Relaxed surfaces of Hf3GeSc2Se10 (P-1)

Miller indices refer to the conventional cell with roughly a = 6.6 Å, b = 10.1 Å, c = 7.6 Å, alpha = 67.6°, beta = 64.1°, gamma = 70.9°. A slab's termination, or an adsorbate's site, needn't be the most stable one. Unless it was free, the lattice is the bulk crystal's, which may come from another functional.

A (001) slab (4 Ge, 12 Hf, 8 Sc and 40 Se atoms), relaxed in r2SCAN:
64
Lattice="10.0995 0 0 4.3349 12.4994 0 0 0 28.1842" pbc="T T F"
Ge 6.54 1.237 7.923
Se 7.251 3.273 9.247
Se 3.528 4.6 9.199
Se 6.454 7.173 9.202
Se 9.446 9.586 9.203
Se 5.71 10.889 9.226
Se 4.395 0.917 9.263
Se 0.74 2.073 9.304
Se 10.074 5.755 9.267
Se 12.951 8.334 9.266
Se 12.246 12.108 9.336
Sc 5.716 5.087 10.623
Sc 7.963 11.184 10.646
Hf 12.189 6.262 10.742
Sc 8.633 7.502 10.723
Hf 5.064 8.809 10.71
Hf 2.898 2.622 10.801
Hf 11.451 9.891 10.847
Hf 0.061 0.022 10.88
Hf 9.419 3.728 10.858
Sc 6.513 1.271 11.103
Se 2.235 0.459 12.293
Se 7.901 5.379 12.272
Se 4.293 6.718 12.298
Se 10.81 7.878 12.343
Se 7.169 9.163 12.313
Se 13.68 10.442 12.289
Se 8.743 1.682 12.428
Se 4.987 3.008 12.379
Se 1.456 4.199 12.36
Se 10.072 11.588 12.397
Ge 5.718 5.162 14.054
Ge 7.93 11.124 14.13
Se 4.326 0.779 15.805
Se 10.669 2.104 15.756
Se 3.575 4.697 15.787
Se 12.938 8.408 15.841
Se 12.192 12.086 15.824
Se 7.077 3.327 15.891
Se 10.067 5.844 15.895
Se 6.479 7.123 15.871
Se 9.355 9.568 15.886
Se 5.747 10.906 15.912
Sc 2.8 2.515 17.081
Hf 9.994 0.058 17.326
Hf 9.251 3.764 17.304
Hf 12.296 6.394 17.337
Hf 6.415 1.164 17.384
Hf 11.558 10.023 17.443
Sc 5.684 5.101 17.538
Hf 8.583 7.476 17.474
Sc 5.014 8.784 17.461
Sc 7.931 11.198 17.561
Se 11.501 4.177 18.849
Se 2.061 0.513 18.938
Se 8.572 1.713 18.881
Se 4.918 2.869 18.921
Se 10.796 7.952 18.918
Se 13.673 10.531 18.917
Se 7.937 5.397 18.958
Se 4.202 6.699 18.981
Se 7.194 9.112 18.983
Se 10.12 11.685 18.985
Ge 2.773 2.549 20.261

A (-122) slab (5 Ge, 15 Hf, 10 Sc and 50 Se atoms), relaxed in r2SCAN:
80
Lattice="10.0289 0 0 2.8155 17.6792 0 0 0 25.1124" pbc="T T F"
Se 3.609 7.635 7.486
Se 9.119 9.824 7.479
Se 7.461 13.192 7.482
Se 5.887 17.103 7.469
Se 1.873 2.894 7.612
Se 6.53 0.495 7.652
Se 10.493 6.366 7.711
Se 10.696 14.941 7.659
Sc 8.135 15.71 7.671
Se 5.215 4.108 7.815
Se 2.391 11.325 7.909
Sc 10.043 12.33 8.023
Hf 4.26 1.737 8.126
Ge 8.147 5.364 8.13
Hf 1.498 9.005 8.117
Hf 2.945 5.262 8.184
Ge 10.444 16.673 9.431
Se 0.401 0.268 9.826
Se 4.568 14.306 9.821
Se 9.013 3.74 9.923
Se 7.561 7.115 9.934
Se 5.972 10.701 9.893
Sc 8.432 9.681 10.016
Hf 6.973 13.117 10.048
Hf 5.549 16.731 10.1
Hf 1.415 2.661 10.285
Se 8.007 15.66 10.336
Sc 10.158 6.23 10.464
Se 3.878 1.522 10.605
Se 11.084 8.724 10.623
Se 9.448 12.193 10.555
Se 2.568 5.098 10.69
Se 11.8 15.199 12.105
Se 7.528 1.07 12.291
Se 3.225 11.724 12.331
Se 6.074 4.62 12.373
Se 4.719 8.14 12.369
Sc 10.011 0.012 12.486
Hf 4.192 14.237 12.469
Sc 8.535 3.548 12.627
Hf 7.142 7.003 12.643
Hf 5.667 10.62 12.556
Ge 10.681 10.62 12.556
Se 6.614 13.1 12.744
Se 5.26 16.62 12.739
Se 0.99 2.491 12.821
Se 8.109 9.516 12.781
Se 9.562 6.041 13.007
Se 8.765 16.142 14.423
Se 4.64 2.039 14.507
Se 10.279 12.516 14.489
Se 1.886 9.048 14.557
Sc 11.204 15.01 14.648
Hf 7.103 0.899 14.827
Se 3.327 5.58 14.777
Hf 5.785 4.509 15.013
Hf 4.36 8.123 15.064
Sc 2.902 11.559 15.096
Se 5.361 10.539 15.219
Se 3.773 14.125 15.179
Se 12.35 17.5 15.19
Se 8.117 3.292 15.286
Se 6.765 6.934 15.291
Ge 0.889 4.567 15.682
Hf 8.388 15.978 16.929
Hf 4.258 1.824 16.986
Hf 9.836 12.235 16.995
Ge 3.187 15.876 16.983
Sc 11.319 8.91 17.09
Se 8.943 9.915 17.203
Se 6.119 17.132 17.297
Sc 3.199 5.53 17.441
Se 10.869 14.874 17.401
Se 6.645 0.667 17.501
Se 1.988 3.065 17.461
Se 10.667 6.299 17.453
Se 5.446 4.137 17.643
Se 3.872 8.048 17.631
Se 2.214 11.416 17.633
Se 7.725 13.605 17.626

A (13-1) slab (5 Ge, 15 Hf, 10 Sc and 50 Se atoms), relaxed in r2SCAN:
80
Lattice="12.067 0 0 0.0553 14.8388 0 0 0 25.0849" pbc="T T F"
Se 1.332 8.407 7.483
Se 11.258 11.373 7.539
Se 8.661 14.663 7.527
Se 5.963 2.53 7.673
Se 3.7 5.507 7.674
Se 8.276 9.361 7.79
Sc 8.735 12.034 7.78
Se 6.03 12.08 7.763
Se 0.904 3.258 8
Se 10.582 6.241 7.97
Ge 1.492 13.55 8.12
Hf 1.042 5.822 8.212
Hf 10.839 8.776 8.17
Sc 6.026 14.713 8.205
Se 3.34 0.293 8.382
Hf 3.424 2.964 8.368
Ge 6.771 10.469 9.563
Se 4.532 8.556 9.804
Se 9.275 2.693 9.874
Se 6.903 5.578 9.867
Se 2.163 11.715 9.85
Se 11.808 14.586 9.854
Sc 1.956 8.986 10.005
Hf 9.015 0.037 10.089
Hf 6.646 2.97 10.239
Sc 11.489 11.867 10.23
Hf 4.36 5.979 10.258
Se 8.856 12.224 10.431
Se 11.243 9.205 10.622
Se 6.465 0.299 10.69
Se 1.625 6.248 10.652
Se 3.977 3.305 10.808
Se 0.242 2.633 12.234
Se 7.534 8.58 12.246
Se 5.061 11.605 12.232
Se 2.675 14.581 12.319
Se 9.959 5.558 12.371
Hf 0 0 12.542
Hf 9.68 2.902 12.495
Sc 7.262 5.945 12.546
Ge 0.028 7.419 12.542
Sc 4.86 8.894 12.539
Hf 2.442 11.937 12.59
Se 2.163 9.281 12.714
Se 9.447 0.258 12.765
Se 4.588 6.258 12.839
Se 7.061 3.233 12.853
Se 11.881 12.206 12.851
Se 8.145 11.533 14.277
Se 10.497 8.591 14.433
Se 5.658 14.54 14.395
Se 0.879 5.634 14.463
Se 3.266 2.615 14.654
Hf 7.762 8.859 14.827
Hf 5.476 11.868 14.846
Sc 0.633 2.972 14.855
Hf 3.107 14.802 14.996
Sc 10.166 5.853 15.08
Se 0.314 0.253 15.231
Se 9.959 3.123 15.235
Se 5.219 9.261 15.218
Se 2.847 12.146 15.211
Se 7.59 6.282 15.281
Ge 5.351 4.369 15.521
Hf 8.699 11.875 16.717
Se 8.782 14.546 16.703
Sc 6.096 0.126 16.879
Hf 1.283 6.062 16.914
Hf 11.08 9.017 16.873
Ge 10.63 1.289 16.965
Se 1.54 8.598 17.115
Se 11.218 11.581 17.084
Sc 3.387 2.805 17.305
Se 6.092 2.759 17.322
Se 3.847 5.477 17.294
Se 8.422 9.332 17.411
Se 6.16 12.309 17.412
Se 0.864 3.466 17.546
Se 3.462 0.176 17.558
Se 10.79 6.431 17.602

A (213) slab (5 Ge, 15 Hf, 10 Sc and 50 Se atoms), relaxed in r2SCAN:
80
Lattice="12.0214 0 0 0.0212 14.8389 0 0 0 25.0845" pbc="T T F"
Se 8.985 2.364 7.47
Se 4.577 8.487 7.511
Se 1.9 11.704 7.536
Se 6.744 5.56 7.642
Se 11.585 14.466 7.649
Se 8.866 12.167 7.693
Se 1.571 6.453 7.798
Sc 2.03 9.103 7.823
Se 3.865 3.371 7.881
Se 11.331 9.192 7.943
Sc 6.39 2.931 8.146
Ge 4.439 13.506 8.123
Hf 4.164 5.857 8.194
Hf 11.368 11.811 8.232
Hf 8.945 14.684 8.2
Se 6.332 0.226 8.463
Ge 0.176 7.482 9.67
Se 0.3 2.628 9.822
Se 9.844 5.63 9.812
Se 5.108 11.631 9.823
Se 7.538 8.61 9.882
Se 2.768 14.566 9.909
Sc 9.663 3.008 10
Hf 4.918 8.938 10.098
Hf 0.081 0.03 10.18
Hf 7.28 5.966 10.212
Sc 2.388 11.845 10.305
Se 2.254 9.187 10.471
Se 6.985 3.323 10.648
Se 9.442 0.214 10.659
Se 4.577 6.288 10.653
Se 11.763 12.198 10.694
Se 0.834 5.559 12.201
Se 8.145 11.53 12.248
Se 3.237 2.659 12.283
Se 5.698 14.589 12.311
Hf 0.582 2.959 12.418
Se 10.492 8.552 12.358
Ge 7.834 1.474 12.542
Sc 10.171 5.874 12.53
Hf 7.845 8.893 12.542
Sc 5.519 11.913 12.554
Se 5.198 9.235 12.726
Hf 3.087 14.827 12.666
Se 0.41 0.289 12.801
Se 9.992 3.198 12.774
Se 7.545 6.257 12.837
Se 2.834 12.228 12.883
Se 6.227 2.734 14.426
Se 3.927 5.589 14.391
Se 11.113 11.499 14.432
Se 8.705 14.464 14.437
Se 1.415 8.6 14.613
Sc 1.281 5.942 14.78
Hf 3.566 2.918 14.905
Hf 8.41 11.821 14.873
Hf 10.772 8.849 14.987
Sc 6.027 14.779 15.085
Se 0.9 3.221 15.175
Se 8.152 9.177 15.203
Se 3.348 0.32 15.262
Se 10.582 6.156 15.262
Se 5.846 12.157 15.272
Ge 3.492 10.305 15.414
Se 9.337 2.722 16.622
Sc 9.278 0.017 16.938
Hf 6.745 3.103 16.884
Hf 4.322 5.975 16.852
Hf 11.526 11.93 16.89
Ge 11.251 4.281 16.962
Se 4.359 8.595 17.142
Se 11.825 14.416 17.203
Sc 1.639 8.683 17.262
Se 2.098 11.334 17.287
Se 4.105 3.321 17.435
Se 6.824 5.62 17.392
Se 8.946 12.227 17.443
Se 1.769 6.083 17.548
Se 6.684 0.584 17.614
Se 11.113 9.3 17.574

A (251) slab (6 Ge, 18 Hf, 12 Sc and 60 Se atoms), relaxed in r2SCAN:
96
Lattice="13.7684 0 0 -4.1116 16.073 0 0 0 26.8996" pbc="T T F"
Se 10.285 3.39 7.406
Se 5.615 15.561 7.578
Se 5.148 11.794 7.949
Sc 12.422 4.737 8.209
Se 0.213 6.708 8.291
Se 4.513 8.121 8.478
Hf 11.353 1.135 8.588
Se 4.227 4.152 8.725
Se -0.149 2.601 8.813
Ge 9.222 5.268 8.836
Hf 6.656 13.582 8.928
Se 3.791 0.668 9.046
Se 8.823 15.187 9.18
Hf 6.078 9.871 9.413
Se -1.256 13.012 9.443
Sc 5.633 6.241 9.742
Se 8.257 11.55 9.704
Sc 5.711 2.313 9.922
Se -2.015 9.323 9.977
Ge 2.674 2.776 10.131
Se 7.752 7.893 10.129
Se 7.533 4.16 10.437
Se 11.199 5.398 10.452
Hf 0.419 14.618 10.453
Hf -0.558 7.315 10.629
Se 6.827 0.057 10.78
Hf -0.315 11.021 10.768
Se 10.578 1.64 10.929
Se 1.926 12.547 11.106
Se 5.883 13.884 11.347
Sc 12.79 3.283 11.4
Se 1.382 8.984 11.402
Se 0.857 5.143 11.728
Sc 8.195 15.626 11.744
Se 5.335 10.218 11.841
Se 4.519 2.786 12.241
Se 4.874 6.471 12.231
Hf 7.507 11.834 12.215
Se 0.448 1.257 12.29
Ge 8.975 0.02 12.415
Hf 6.928 8.148 12.684
Se 9.483 13.545 12.689
Se -0.418 15.12 12.778
Hf 6.459 4.552 13.022
Se 8.935 9.842 13.095
Se -1.04 11.242 13.208
Sc 5.762 0.695 13.295
Se -1.515 7.471 13.347
Se 8.428 6.134 13.552
Sc 1.15 12.91 13.604
Se 7.953 2.363 13.692
Se 11.746 3.763 13.805
Hf 0.454 9.053 13.878
Se 3.218 14.559 14.122
Se 11.198 0.06 14.211
Hf -0.016 5.457 14.216
Ge -2.062 13.585 14.485
Se 6.464 12.348 14.61
Hf 13.174 1.772 14.685
Se 2.038 7.134 14.669
Se 2.393 10.82 14.659
Se 1.577 3.387 15.059
Se 6.055 8.462 15.171
Sc 8.374 14.052 15.155
Se 5.531 4.621 15.497
Sc 7.891 10.322 15.499
Se -3.082 15.794 15.552
Se 4.987 1.058 15.794
Se 10.102 11.965 15.97
Hf 7.227 2.585 16.131
Se 0.086 13.548 16.119
Hf 7.47 6.29 16.27
Se 9.482 8.208 16.447
Hf 2.382 15.06 16.447
Se -0.62 9.445 16.463
Se -0.84 5.713 16.77
Ge 4.238 10.829 16.768
Se 8.928 4.282 16.922
Sc 1.202 11.292 16.977
Se 12.423 2.056 17.196
Sc 1.279 7.364 17.157
Se 8.169 0.593 17.457
Hf 0.835 3.734 17.486
Se 7.746 14.492 17.72
Se 3.121 12.937 17.854
Hf 0.257 0.023 17.972
Ge 11.459 8.337 18.064
Se 7.062 11.004 18.087
Se 2.685 9.453 18.175
Hf 9.328 12.47 18.311
Se 2.4 5.484 18.421
Se 6.699 6.897 18.608
Sc 8.259 8.869 18.691
Se 1.765 1.811 18.951
Se -2.814 14.117 19.322
Se 10.396 10.215 19.494
